Relaxed structures from a DFT study of a recoiling Al atom in Al2O3; corundum structure, bonded to 6 O, 190-atom cell at 0 K, 38° from pointing at a bonded neighbour, on a line that passes 0.8 Å from the Al atom 2.7 Å ahead

They can include metastable forms, forms that only their symmetry keeps from distorting, and reference structures, such as a clean host or a free molecule. Many lattices were held, and may come from another functional. Learned potentials proposed many of the starting structures, and made any amorphous part.

A supercell after a recoil (76 Al and 114 O atoms), relaxed in r2SCAN:
190
Lattice="11.8813 -1.3719 -4.3244 -7.1288 -9.6036 -4.3244 -4.7525 10.9755 -4.3244" pbc="T T T"
O -0.556 -1.389 -11.899
Al -4.553 0.099 -11.064
Al 0.191 0.096 -11.063
Al 0.186 -2.656 -10.593
Al -2.181 1.472 -10.581
Al 2.564 1.467 -10.584
O 3.293 -2.76 -9.75
O 3.483 0.094 -9.753
O 3.486 -8.141 -9.743
O 3.296 -5.286 -9.745
O 1.106 -4.024 -9.741
O -1.46 -2.76 -9.738
O -3.831 -1.168 -9.748
O 0.916 -1.17 -9.748
O -6.01 0.099 -9.741
O -1.27 0.097 -9.745
O -3.826 1.36 -9.74
O 0.917 1.358 -9.742
O -1.452 2.95 -9.743
O 3.291 2.942 -9.738
O 1.115 4.211 -9.743
O 3.304 5.47 -9.738
Al 0.19 -5.39 -8.895
Al 4.943 -5.396 -8.908
Al -6.949 -1.272 -8.913
Al -2.187 -1.277 -8.905
Al 2.569 -1.275 -8.911
Al -4.553 2.841 -8.897
Al 0.193 2.84 -8.902
Al 4.934 2.832 -8.9
Al 2.578 6.945 -8.901
Al 4.947 -8.138 -8.424
Al -2.185 -4.017 -8.419
Al 2.573 -4.021 -8.429
Al -9.348 0.087 -8.411
Al -4.565 0.094 -8.423
Al 0.188 0.095 -8.425
Al 4.943 0.098 -8.431
Al -2.185 4.209 -8.416
Al 2.568 4.207 -8.421
Al 4.94 8.338 -8.416
O 4.027 -9.511 -7.584
O 1.848 -8.24 -7.58
O 4.221 -6.659 -7.586
O -0.531 -6.646 -7.577
O -3.106 -5.386 -7.581
O 1.656 -5.383 -7.57
O 6.408 -5.395 -7.584
O -5.296 -4.129 -7.586
O -0.535 -4.124 -7.572
O 4.228 -4.136 -7.6
O -7.68 -2.542 -7.594
O -2.924 -2.54 -7.583
O 1.839 -2.541 -7.587
O 6.597 -2.538 -7.589
O -10.248 -1.288 -7.58
O -5.488 -1.279 -7.588
O -0.742 -1.278 -7.593
O 4.03 -1.269 -7.603
O -7.681 -0.02 -7.594
O -2.921 -0.016 -7.582
O 1.84 -0.013 -7.589
O 6.59 -0.014 -7.586
O -10.041 1.583 -7.572
O -5.294 1.573 -7.582
O -0.539 1.574 -7.581
O 4.211 1.572 -7.579
O -7.856 2.838 -7.583
O -3.102 2.835 -7.582
O 1.647 2.838 -7.58
O 6.396 2.83 -7.57
O -5.291 4.092 -7.58
O -0.538 4.101 -7.581
O 4.209 4.096 -7.573
O -2.904 5.694 -7.577
O 1.843 5.691 -7.58
O 6.57 5.684 -7.564
O -0.729 6.948 -7.589
O 4.034 6.953 -7.591
O 1.852 8.218 -7.582
O 4.217 9.813 -7.583
Al 0.19 -2.633 -6.754
Al 4.958 -2.643 -6.768
Al -2.182 -6.753 -6.741
Al 2.577 -6.764 -6.743
Al 7.33 -6.768 -6.74
Al -9.325 -2.654 -6.743
Al -4.57 -2.65 -6.746
Al -6.946 1.461 -6.748
Al -2.187 1.463 -6.741
Al 2.566 1.464 -6.742
Al 7.32 1.462 -6.738
Al -4.577 5.564 -6.731
Al 0.194 5.583 -6.747
Al 4.935 5.58 -6.733
Al -2.14 -9.486 -6.261
Al -4.567 -5.397 -6.264
Al 4.968 -5.393 -6.274
Al -6.945 -1.28 -6.27
Al -2.198 -1.279 -6.266
Al 2.563 -1.277 -6.271
Al 7.327 -1.271 -6.264
Al -4.567 2.828 -6.257
Al 0.19 2.838 -6.26
Al 4.943 2.838 -6.256
Al 2.562 6.957 -6.259
Al 0.194 -5.384 -6.249
Al -2.214 6.893 -6.19
Al -6.909 7.002 -6.216
O 3.562 -2.662 -5.515
O 0.864 -1.363 -5.475
O -1.473 8.438 -5.455
O -3.805 -9.602 -5.418
O -6.208 -8.02 -5.418
O -1.443 -8.017 -5.416
O -3.644 -6.766 -5.425
O 1.117 -6.757 -5.414
O -6.21 -5.502 -5.422
O -1.461 -5.505 -5.424
O 3.318 -5.513 -5.436
O -3.848 -3.914 -5.422
O 0.926 -3.897 -5.386
O 5.697 -3.916 -5.424
O -6.025 -2.65 -5.428
O -1.302 -2.67 -5.422
O 8.256 -2.659 -5.419
O -3.84 -1.388 -5.423
O 5.699 -1.377 -5.421
O -6.212 0.2 -5.43
O -1.467 0.203 -5.423
O 3.297 0.193 -5.412
O 8.058 0.205 -5.422
O -3.647 1.461 -5.422
O 1.11 1.468 -5.42
O 5.868 1.469 -5.418
O -6.215 2.724 -5.418
O -1.458 2.724 -5.419
O 3.295 2.727 -5.418
O 8.052 2.73 -5.411
O -3.836 4.295 -5.415
O 0.92 4.321 -5.422
O 5.669 4.318 -5.409
O -6.035 5.564 -5.413
O -1.267 5.561 -5.404
O 3.481 5.585 -5.422
O 0.91 6.848 -5.425
O -3.647 9.754 -5.364
O -3.861 6.768 -5.329
Al -4.56 -8.131 -4.574
Al -2.228 -4.056 -4.562
Al 2.636 -4.03 -4.648
Al -4.568 0.095 -4.585
Al 0.186 0.098 -4.586
Al 4.962 0.101 -4.576
Al 9.699 0.097 -4.575
Al -2.196 4.191 -4.565
Al 2.566 4.213 -4.58
Al -4.64 8.325 -4.615
Al -2.187 -6.768 -4.095
Al 0.066 -2.674 -4.123
Al -4.569 -2.648 -4.105
Al 4.968 -2.643 -4.107
Al -2.188 1.461 -4.101
Al 2.572 1.475 -4.1
Al 7.333 1.48 -4.096
Al -4.576 5.569 -4.073
Al 0.187 5.576 -4.098
O 2.267 -2.394 -3.731
O -5.293 -6.875 -3.255
O -2.938 -5.3 -3.265
O -0.802 -4.072 -3.264
O -2.925 -2.752 -3.252
O -0.566 -1.158 -3.269
O -3.11 0.097 -3.257
O -0.543 1.356 -3.256
O 4.225 1.372 -3.26
O -2.915 2.938 -3.254
O 1.837 2.952 -3.26
O -0.727 4.204 -3.254
O 4.305 -1.124 -3.247
O 1.647 0.122 -3.241
O 6.438 0.118 -3.249
O -2.918 5.454 -3.24
O 1.309 -2.941 -2.788
Al -2.2 -1.269 -2.422
Al 2.651 -1.183 -2.395
Al 0.191 2.835 -2.417
Al 0.194 0.096 -1.932
Al -2.185 4.208 -1.931
O -1.458 -0.03 -1.097

A supercell after a recoil (76 Al and 114 O atoms), relaxed in r2SCAN:
190
Lattice="11.8813 -1.3719 -4.3244 -7.1288 -9.6036 -4.3244 -4.7525 10.9755 -4.3244" pbc="T T T"
O -0.558 -1.394 -11.913
Al 0.179 0.09 -11.063
Al 0.178 -2.66 -10.603
Al -2.195 1.455 -10.585
Al 2.561 1.463 -10.573
O -1.471 -2.766 -9.755
O 0.906 -1.177 -9.753
O -1.28 0.087 -9.753
O 3.472 -8.143 -9.74
O 3.287 -5.29 -9.744
O 1.096 -4.031 -9.75
O 3.284 -2.766 -9.745
O -3.842 -1.175 -9.748
O -6.02 0.094 -9.735
O 3.474 0.085 -9.742
O -3.841 1.349 -9.743
O 0.911 1.349 -9.746
O -1.456 2.921 -9.742
O 3.294 2.942 -9.739
O 1.113 4.202 -9.744
O 3.3 5.473 -9.741
Al 0.176 -5.396 -8.908
Al 4.932 -5.399 -8.904
Al -6.952 -1.275 -8.903
Al -2.197 -1.285 -8.911
Al 2.553 -1.285 -8.898
Al -4.566 2.833 -8.896
Al 0.199 2.825 -8.903
Al 4.939 2.832 -8.902
Al 2.557 6.944 -8.902
Al 4.934 -8.143 -8.421
Al -2.198 -4.022 -8.43
Al 2.558 -4.03 -8.428
Al -9.353 0.077 -8.378
Al -4.573 0.09 -8.42
Al 0.178 0.084 -8.426
Al 4.925 0.084 -8.415
Al -2.182 4.129 -8.421
Al 2.567 4.2 -8.425
Al 4.931 8.329 -8.421
O 4.014 -9.518 -7.584
O 1.833 -8.255 -7.585
O -0.548 -6.654 -7.583
O 4.211 -6.668 -7.586
O -3.114 -5.386 -7.581
O 1.644 -5.403 -7.587
O 6.398 -5.399 -7.579
O -5.303 -4.121 -7.581
O -0.554 -4.135 -7.598
O 4.203 -4.143 -7.579
O -7.688 -2.543 -7.591
O -2.935 -2.547 -7.586
O 1.828 -2.548 -7.597
O 6.573 -2.548 -7.572
O -10.255 -1.294 -7.58
O -5.498 -1.28 -7.58
O -0.765 -1.289 -7.617
O 4.01 -1.288 -7.567
O -7.688 -0.022 -7.579
O -2.934 -0.027 -7.581
O 1.834 -0.014 -7.6
O 6.57 -0.023 -7.574
O -10.052 1.578 -7.572
O -5.31 1.565 -7.579
O -0.547 1.561 -7.581
O 4.203 1.567 -7.574
O -7.863 2.846 -7.566
O -3.119 2.79 -7.584
O 1.648 2.829 -7.586
O 6.389 2.83 -7.575
O -5.298 4.086 -7.577
O -0.53 4.077 -7.583
O 4.206 4.094 -7.581
O -2.902 5.532 -7.556
O 1.841 5.683 -7.582
O 6.571 5.68 -7.585
O -0.722 6.921 -7.573
O 4.022 6.95 -7.593
O 1.829 8.211 -7.581
O 4.204 9.802 -7.585
Al 2.561 -6.78 -6.751
Al 0.171 -2.647 -6.782
Al -2.194 -6.75 -6.737
Al 7.335 -6.765 -6.738
Al -9.332 -2.66 -6.739
Al 4.923 -2.662 -6.728
Al -4.576 -2.649 -6.739
Al -2.196 1.445 -6.736
Al -6.953 1.462 -6.735
Al 2.554 1.455 -6.744
Al 7.305 1.457 -6.738
Al -4.56 5.561 -6.743
Al 0.205 5.559 -6.746
Al 4.932 5.575 -6.745
Al 2.564 9.69 -6.74
Al -2.13 -9.482 -6.254
Al -4.574 -5.388 -6.259
Al 0.181 -5.4 -6.27
Al 4.958 -5.411 -6.272
Al -6.954 -1.283 -6.259
Al -2.206 -1.285 -6.269
Al 7.296 -1.282 -6.257
Al -4.575 2.823 -6.254
Al 0.18 2.833 -6.265
Al 4.933 2.832 -6.261
Al 2.554 6.952 -6.26
Al 2.534 -1.291 -6.244
Al -2.142 6.881 -6.178
Al -6.902 7.01 -6.22
O 0.815 -1.325 -5.552
O 0.911 -3.909 -5.463
O -3.789 -9.569 -5.37
O -6.224 -8.017 -5.401
O -1.451 -8.014 -5.412
O -3.651 -6.758 -5.416
O 1.106 -6.783 -5.432
O 3.313 -5.562 -5.441
O -6.218 -5.502 -5.418
O -1.462 -5.503 -5.421
O -3.849 -3.912 -5.414
O 5.663 -3.924 -5.417
O -6.037 -2.654 -5.419
O -1.301 -2.664 -5.43
O 3.459 -2.687 -5.405
O 8.239 -2.662 -5.417
O -3.851 -1.391 -5.417
O 5.653 -1.396 -5.406
O -6.227 0.194 -5.414
O -1.485 0.201 -5.422
O 3.273 0.193 -5.402
O 8.037 0.194 -5.418
O -3.664 1.455 -5.413
O 1.099 1.48 -5.426
O 5.85 1.459 -5.416
O -6.222 2.718 -5.412
O -1.47 2.719 -5.422
O 3.288 2.732 -5.417
O 8.037 2.721 -5.417
O -3.847 4.289 -5.4
O 0.92 4.315 -5.424
O 5.658 4.312 -5.422
O -1.253 5.54 -5.391
O -6.022 5.572 -5.421
O 3.473 5.582 -5.425
O -3.828 6.804 -5.389
O 0.906 6.843 -5.42
O -1.48 8.452 -5.447
O -3.648 9.726 -5.401
Al -4.572 -8.11 -4.553
Al 2.578 -4.149 -4.635
Al -2.208 -4.038 -4.563
Al -4.583 0.088 -4.574
Al 0.172 0.121 -4.592
Al 4.932 0.095 -4.568
Al 9.683 0.092 -4.575
Al -2.201 4.18 -4.562
Al 2.559 4.22 -4.577
Al -4.644 8.317 -4.632
Al 0.122 -2.627 -4.154
Al -2.189 -6.763 -4.089
Al -4.578 -2.651 -4.097
Al 4.918 -2.654 -4.078
Al -2.211 1.458 -4.099
Al 2.566 1.512 -4.103
Al 7.314 1.469 -4.099
Al -4.57 5.569 -4.095
Al 0.184 5.573 -4.09
O 1.807 -1.931 -3.543
O -2.918 -5.285 -3.257
O -0.751 -4.025 -3.264
O -2.926 -2.752 -3.251
O -0.582 -1.151 -3.266
O -3.132 0.093 -3.254
O -0.573 1.366 -3.256
O 4.217 1.374 -3.253
O 1.829 2.979 -3.257
O -5.298 -6.872 -3.249
O 1.713 -3.312 -3.248
O 4.261 -1.13 -3.218
O 6.418 0.105 -3.248
O 1.633 0.251 -3.203
O -2.929 2.935 -3.25
O -0.736 4.201 -3.249
O -2.923 5.456 -3.248
Al -2.213 -1.265 -2.425
Al 0.184 2.837 -2.414
Al 2.645 -1.058 -2.304
Al 0.173 0.108 -1.94
Al -2.196 4.202 -1.93
O -1.471 -0.031 -1.097
